Relaxed structures: Pnma LaBO3(101) on Fm-3m PbSe(100)

2 cells of LaBO3(101) on 5 of PbSe(100), with [010] along [01-3]; the film is strained by −3.6% and −4.9% in the plane and +4.4% along its normal. The learned potential PET-MAD placed the film on the substrate, for up to three pairs of terminations. DFT then relaxed up to 6 Å on each side of the interface, with the rest of the substrate held and the rest of the film rigid, and the same atoms of each slab alone.

The interface (32 B, 32 La, 96 O, 40 Pb and 40 Se atoms), relaxed in r2SCAN+rVV10:
240
Lattice="4.3452 8.6904 0 -8.6904 4.3452 0 0 0 57.6" pbc="T T F"
Pb -2.178 2.171 7.303
Se -4.348 4.338 7.283
Se -0.002 4.338 7.283
Pb -6.523 6.516 7.303
Pb -2.178 6.516 7.303
Pb 2.167 6.516 7.303
Se -4.348 8.683 7.283
Se -0.003 8.683 7.283
Pb -2.178 10.861 7.303
Se -4.348 13.028 7.283
Se -2.177 2.169 10.188
Pb -4.349 4.345 10.181
Pb -0.003 4.345 10.181
Se -6.522 6.514 10.188
Se -2.177 6.514 10.188
Se 2.168 6.514 10.188
Pb -4.349 8.69 10.181
Pb -0.003 8.69 10.181
Pb 4.342 8.69 10.181
Se -2.177 10.859 10.188
Se 0 0 13.389
Pb -2.173 2.173 13.389
Se -4.345 4.345 13.389
Se 0 4.345 13.389
Pb -6.518 6.518 13.389
Pb -2.173 6.518 13.389
Pb 2.173 6.518 13.389
Se -4.345 8.69 13.389
Se 0 8.69 13.389
Pb -2.173 10.863 13.389
Pb 0 0 16.462
Se -2.173 2.173 16.462
Pb -4.345 4.345 16.462
Pb 0 4.345 16.462
Se -6.518 6.518 16.462
Se -2.173 6.518 16.462
Se 2.173 6.518 16.462
Pb -4.345 8.69 16.462
Pb 0 8.69 16.462
Se -2.173 10.863 16.462
Se 0 0 19.535
Pb -2.173 2.173 19.535
Se -4.345 4.345 19.535
Se 0 4.345 19.535
Pb -6.518 6.518 19.535
Pb -2.173 6.518 19.535
Pb 2.173 6.518 19.535
Se -4.345 8.69 19.535
Se 0 8.69 19.535
Pb -2.173 10.863 19.535
Pb 0 0 22.607
Se -2.173 2.173 22.607
Pb -4.345 4.345 22.607
Pb 0 4.345 22.607
Se -6.518 6.518 22.607
Se -2.173 6.518 22.607
Se 2.173 6.518 22.607
Pb -4.345 8.69 22.607
Pb 0 8.69 22.607
Se -2.173 10.863 22.607
Pb -2.13 2.134 25.726
Se 0.024 4.361 25.746
Pb 2.214 6.526 25.692
Pb -2.199 6.607 25.728
Se -4.346 8.717 25.665
Se 0.039 8.695 25.655
Se -8.642 4.328 25.786
Se -4.311 4.333 25.826
Pb -2.144 10.818 25.783
Pb -6.455 6.549 25.854
Pb -0.046 4.423 28.565
Se -2.2 6.577 28.624
Se -2.077 2.134 28.677
Pb -8.512 4.274 28.693
Pb -4.186 4.375 28.689
Pb 0.009 8.769 28.704
Se -6.547 6.51 28.835
Se 2.139 6.523 28.779
Se -2.117 10.872 28.802
Pb -4.303 8.743 28.935
O 0.145 8.62 31.272
O -3.958 8.77 31.273
O -2.068 4.275 31.549
O -0.97 6.386 31.547
O -3.227 2.072 31.648
La -0.72 2.222 31.803
La 1.425 6.608 31.815
B 1.083 9.441 31.832
B -1.043 5.083 31.876
O -5.008 10.761 32.2
O -8.041 4.615 32.263
B -4.391 9.563 32.297
O -6.984 6.742 32.441
O 0.058 4.536 32.538
La -1.976 8.189 32.551
O 2.102 8.861 32.575
La -4.126 3.892 32.701
B -7.019 5.404 32.704
O -3.582 6.305 33.23
O -1.467 10.653 33.199
O -6.113 4.868 33.607
O -4.035 9.171 33.592
La -3.478 11.656 34.149
O -0.944 2.301 34.242
B -2.709 5.882 34.198
B -0.592 10.226 34.167
O 1.227 6.627 34.26
La -5.538 7.291 34.309
O -3.96 2.363 34.634
O -2.748 4.592 34.634
O -1.711 6.688 34.624
O -0.577 8.929 34.565
B 0.06 1.786 35.027
B 2.243 6.131 35.031
La -0.253 4.662 35.1
La 1.894 9.021 35.095
O -0.001 0.505 35.47
O 1.038 2.588 35.525
O 2.188 4.852 35.491
O 3.215 6.947 35.508
O -2.89 10.11 36.249
O -6.198 3.508 36.296
O -5.064 5.779 36.264
O -4.01 7.854 36.317
La -3.758 3.685 36.721
La -1.567 8.046 36.694
B -1.917 10.919 36.743
B -4.08 6.575 36.766
O -2.334 1.675 37.199
O -1.22 3.728 37.168
O -0.161 6.02 37.199
O 0.953 8.073 37.168
La -7.128 5.376 37.518
La -4.955 9.721 37.518
B -1.293 2.447 37.603
O -3.106 6.062 37.558
B 0.88 6.792 37.603
O -0.933 10.407 37.558
O -6.506 7.806 38.176
O -4.333 12.152 38.176
O -0.422 1.993 38.562
O 1.75 6.339 38.562
B -5.637 7.352 39.136
B -3.464 11.697 39.136
O -3.82 3.741 39.181
La 0.196 4.422 39.221
O -1.648 8.086 39.181
La 2.369 8.767 39.221
O -6.767 3.778 39.539
O -4.595 8.123 39.539
O -5.714 6.073 39.574
O -3.541 10.418 39.574
B -2.847 3.226 39.984
La -3.184 6.112 40.044
B -0.674 7.571 39.984
La -1.011 10.457 40.044
O -2.932 1.956 40.464
O -1.844 4.008 40.456
O -0.759 6.302 40.464
O 0.329 8.354 40.456
O -0.364 0.594 41.222
O 0.718 2.89 41.245
O 1.808 4.939 41.222
O 2.89 7.235 41.245
La -6.631 5.13 41.649
La -4.459 9.475 41.649
B 1.724 3.673 41.709
B 3.896 8.018 41.709
O -4.105 5.17 42.122
O -1.933 9.515 42.122
O -5.219 3.118 42.153
O -3.046 7.463 42.153
La -1.323 2.474 42.472
La 0.85 6.819 42.472
O -5.991 7.505 42.512
O -3.818 11.85 42.512
B -4.178 3.89 42.557
B -2.006 8.235 42.557
O -0.701 4.904 43.13
O 1.472 9.249 43.13
O -3.308 3.436 43.516
O -1.135 7.781 43.516
B 0.169 4.45 44.09
O -6.706 5.184 44.135
B 2.341 8.795 44.09
O -4.533 9.529 44.135
La -2.689 5.865 44.175
La -0.517 10.21 44.175
O -0.962 0.875 44.493
O 0.091 3.17 44.528
O 1.211 5.221 44.493
O 2.264 7.515 44.528
B -5.732 4.668 44.938
B -3.559 9.014 44.938
La -6.06 7.54 44.994
La -3.888 11.885 44.994
O -5.809 3.398 45.411
O -4.747 5.472 45.416
O -3.636 7.743 45.411
O -2.574 9.818 45.416
O -3.295 2.023 46.141
O -1.123 6.368 46.141
O -2.205 4.307 46.237
O -0.033 8.652 46.237
La -0.859 2.217 46.57
B -1.193 5.11 46.636
La 1.314 6.562 46.57
B 0.98 9.455 46.636
O -8.1 4.517 47.119
O -7.037 6.598 47.106
O -5.927 8.862 47.119
O -4.864 10.943 47.106
O -0.154 4.584 47.376
O 2.019 8.929 47.376
La -4.233 3.904 47.527
La -2.06 8.249 47.527
B -7.094 5.317 47.555
B -4.922 9.662 47.555
O -3.723 6.367 48.202
O -1.55 10.712 48.202
O -6.248 4.893 48.548
O -4.076 9.239 48.548
O -0.95 2.276 49.046
B -2.733 5.863 49.039
O 1.223 6.621 49.046
B -0.561 10.208 49.039
La -5.714 7.336 49.077
La -3.542 11.681 49.077
O -3.757 2.232 49.181
O -1.584 6.577 49.181
O -2.817 4.608 49.523
O -0.644 8.954 49.523
La -0.33 4.626 49.726
La 1.842 8.971 49.726
B 0.034 1.753 49.896
B 2.206 6.098 49.896
O -0.101 0.469 50.284
O 1.003 2.587 50.317
O 2.072 4.814 50.284
O 3.176 6.932 50.317

The strained slab of Pnma LaBO3(101) alone (32 B, 32 La and 96 O atoms), relaxed in r2SCAN+rVV10:
160
Lattice="4.3452 8.6904 0 -8.6904 4.3452 0 0 0 33.6" pbc="T T F"
O -0.941 6.357 7.34
O -3.831 8.942 7.273
O -3.137 2.083 7.408
O 0.141 8.632 7.405
O -2.018 4.258 7.631
B -1.001 5.113 7.844
B 1.095 9.496 7.806
La 1.39 6.683 7.936
La -0.716 2.232 7.968
B -4.356 9.608 8.309
O -5.069 10.777 8.274
O -8.047 4.619 8.369
O -6.949 6.727 8.416
La -2.001 8.196 8.445
O 0.089 4.631 8.589
O 2.106 8.987 8.642
La -4.085 3.862 8.676
B -6.989 5.397 8.739
O -3.554 6.285 9.206
O -1.427 10.654 9.186
O -6.052 4.871 9.607
O -4.025 9.19 9.625
B -2.682 5.876 10.182
B -0.564 10.216 10.162
La -3.442 11.637 10.196
O -0.913 2.331 10.318
O 1.248 6.67 10.313
La -5.485 7.306 10.313
O -3.903 2.351 10.594
O -2.741 4.594 10.646
O -1.678 6.678 10.602
O -0.584 8.944 10.613
B 0.103 1.796 11.084
La -0.235 4.683 11.14
B 2.276 6.147 11.062
La 1.909 9.031 11.141
O 0.028 0.515 11.515
O 1.093 2.593 11.55
O 2.209 4.862 11.494
O 3.245 6.955 11.551
O -6.168 3.497 12.304
O -5.04 5.772 12.291
O -3.989 7.848 12.335
O -2.878 10.109 12.301
La -3.734 3.685 12.729
La -1.548 8.043 12.697
B -4.056 6.569 12.789
B -1.892 10.915 12.772
O -2.308 1.674 13.225
O -1.195 3.726 13.194
O -0.136 6.019 13.225
O 0.978 8.071 13.194
La -7.102 5.375 13.544
La -4.929 9.72 13.544
B -1.267 2.446 13.63
O -3.08 6.061 13.584
B 0.905 6.791 13.63
O -0.908 10.406 13.584
O -6.48 7.805 14.203
O -4.308 12.15 14.203
O -0.397 1.992 14.588
O 1.776 6.337 14.588
O -3.795 3.74 15.207
La 0.222 4.421 15.248
B -5.611 7.351 15.163
O -1.622 8.085 15.207
La 2.394 8.766 15.248
B -3.439 11.696 15.163
O -6.742 3.776 15.566
O -5.689 6.071 15.6
O -4.569 8.122 15.566
O -3.516 10.416 15.6
B -2.821 3.224 16.011
B -0.649 7.569 16.011
La -3.159 6.111 16.071
La -0.986 10.456 16.071
O -2.906 1.955 16.491
O -1.818 4.007 16.482
O -0.734 6.3 16.491
O 0.354 8.352 16.482
O -0.339 0.592 17.248
O 1.833 4.938 17.248
O 0.743 2.888 17.271
O 2.916 7.234 17.271
B 1.749 3.671 17.735
La -6.606 5.129 17.675
B 3.922 8.016 17.735
La -4.433 9.474 17.675
O -4.08 5.169 18.148
O -1.907 9.514 18.148
O -5.194 3.116 18.179
O -3.021 7.462 18.179
La -1.297 2.472 18.498
La 0.875 6.817 18.498
O -5.965 7.503 18.538
O -3.793 11.848 18.538
B -4.153 3.888 18.583
B -1.98 8.234 18.583
O -0.675 4.902 19.157
O 1.497 9.248 19.157
O -3.282 3.435 19.542
O -1.11 7.78 19.542
B 0.194 4.448 20.116
B 2.366 8.793 20.116
O -6.68 5.183 20.161
La -2.664 5.863 20.202
O -4.508 9.528 20.161
La -0.491 10.209 20.202
O -0.937 0.874 20.519
O 1.236 5.219 20.519
O 0.116 3.168 20.554
O 2.289 7.514 20.554
B -5.706 4.667 20.965
La -6.035 7.538 21.02
B -3.534 9.012 20.965
La -3.862 11.883 21.02
O -5.783 3.396 21.438
O -4.721 5.471 21.442
O -3.611 7.741 21.438
O -2.549 9.816 21.442
O -3.27 2.022 22.168
O -1.097 6.367 22.168
O -2.18 4.306 22.263
O -0.007 8.651 22.263
La -0.833 2.216 22.597
La 1.339 6.561 22.597
B -1.167 5.109 22.662
B 1.005 9.454 22.662
O -8.074 4.515 23.145
O -7.011 6.596 23.133
O -5.902 8.86 23.145
O -4.839 10.942 23.133
O -0.129 4.582 23.403
O 2.044 8.927 23.403
La -4.208 3.903 23.553
B -7.069 5.316 23.581
La -2.035 8.248 23.553
B -4.896 9.661 23.581
O -3.698 6.365 24.229
O -1.525 10.711 24.229
O -6.223 4.892 24.574
O -4.051 9.237 24.574
O -0.924 2.274 25.072
B -2.708 5.862 25.066
O 1.248 6.62 25.072
La -5.689 7.335 25.103
B -0.535 10.207 25.066
La -3.516 11.68 25.103
O -3.731 2.23 25.207
O -1.559 6.576 25.207
O -2.792 4.607 25.549
O -0.619 8.952 25.549
La -0.305 4.624 25.752
La 1.868 8.969 25.752
B 0.059 1.751 25.922
B 2.232 6.096 25.922
O -0.075 0.467 26.31
O 1.029 2.585 26.344
O 2.098 4.812 26.31
O 3.201 6.93 26.344
